Relaxed structures: Hg0.6875Cd0.3125Te/Cd0.875Mg0.125Se0.375Te0.625 on CdTe(001)

Each layer is strained to the substrate's lattice, and an alloy is one quasirandom cell.

A superlattice of the two layers (Cd26Hg18Mg4Se11Te37), relaxed in r2SCAN:
96
Lattice="9.232 0 0 0 9.232 0 0 0 37.9341" pbc="T T T"
Hg 0 4.531 0.734
Hg 0.026 0.085 0.787
Cd 4.596 0.132 0.776
Hg 4.62 4.539 0.777
Te 2.315 0.04 2.443
Te 6.923 0.038 2.399
Te 2.299 4.567 2.404
Te 6.937 4.566 2.402
Hg 2.309 6.908 4.014
Hg 6.928 6.922 3.999
Hg 2.306 2.314 4.125
Hg 6.931 2.296 4.106
Te 4.623 2.309 5.748
Te 4.622 6.916 5.675
Te 9.23 6.92 5.673
Te 9.23 2.308 5.751
Hg 0.003 4.64 7.364
Cd 4.621 4.636 7.36
Hg 0.002 9.203 7.359
Hg 4.618 9.204 7.361
Te 2.315 4.626 9.009
Te 6.921 4.623 9.01
Te 2.308 9.218 9.014
Te 6.928 9.222 9.017
Cd 6.928 2.311 10.645
Hg 2.307 2.307 10.659
Cd 2.306 6.918 10.672
Cd 6.928 6.918 10.663
Te 4.628 2.309 12.301
Te 9.226 2.313 12.309
Te 4.62 6.923 12.297
Te 9.229 6.918 12.307
Cd 4.633 9.228 13.937
Hg 0.004 4.618 13.978
Hg 4.616 4.618 13.963
Hg 9.212 9.23 13.96
Te 2.317 4.626 15.616
Te 6.918 4.628 15.62
Te 2.32 9.218 15.561
Te 6.911 9.221 15.617
Hg 2.343 2.278 17.211
Hg 6.893 2.312 17.252
Hg 6.894 6.921 17.299
Hg 2.341 6.951 17.257
Te 0.018 2.292 18.832
Te 4.599 2.283 18.918
Te 0.018 6.938 18.894
Te 4.599 6.947 18.98
Cd 0.004 0.027 20.517
Cd 0.087 4.588 20.459
Mg 4.481 4.589 20.47
Mg 4.613 0.028 20.573
Se 2.349 0.046 21.879
Se 6.886 0.053 21.882
Se 2.341 4.567 21.917
Te 6.886 4.573 21.925
Cd 2.318 6.937 23.222
Cd 6.919 7.039 23.33
Cd 2.314 2.286 23.394
Cd 6.924 2.204 23.496
Se 0.037 2.265 24.855
Se 4.583 2.265 24.868
Te 0.038 6.96 24.874
Te 4.582 6.957 24.895
Cd 0.008 4.51 26.33
Cd 4.608 4.506 26.337
Cd 0.1 0.099 26.445
Cd 4.519 0.102 26.448
Se 2.311 0.029 27.962
Te 6.923 0.032 27.967
Te 2.308 4.589 27.976
Te 6.923 4.589 27.964
Cd 2.331 2.2 29.518
Cd 2.331 7.034 29.472
Cd 6.895 2.31 29.637
Cd 6.895 6.928 29.583
Te 0.037 2.274 31.16
Te 4.572 2.267 31.232
Te 0.035 6.961 31.15
Te 4.574 6.967 31.221
Cd 0.121 4.613 32.726
Mg 4.458 4.61 32.729
Cd 0.004 0.008 32.834
Mg 4.608 0.011 32.875
Te 6.888 4.578 34.15
Se 2.351 0.038 34.198
Se 6.88 0.045 34.182
Se 2.349 4.578 34.218
Cd 2.329 6.933 35.537
Cd 6.908 7.007 35.593
Cd 2.315 2.292 35.704
Cd 6.924 2.236 35.76
Se 0.02 2.287 37.126
Se 4.602 2.298 37.151
Te 0.018 6.943 37.154
Te 4.601 6.955 37.205
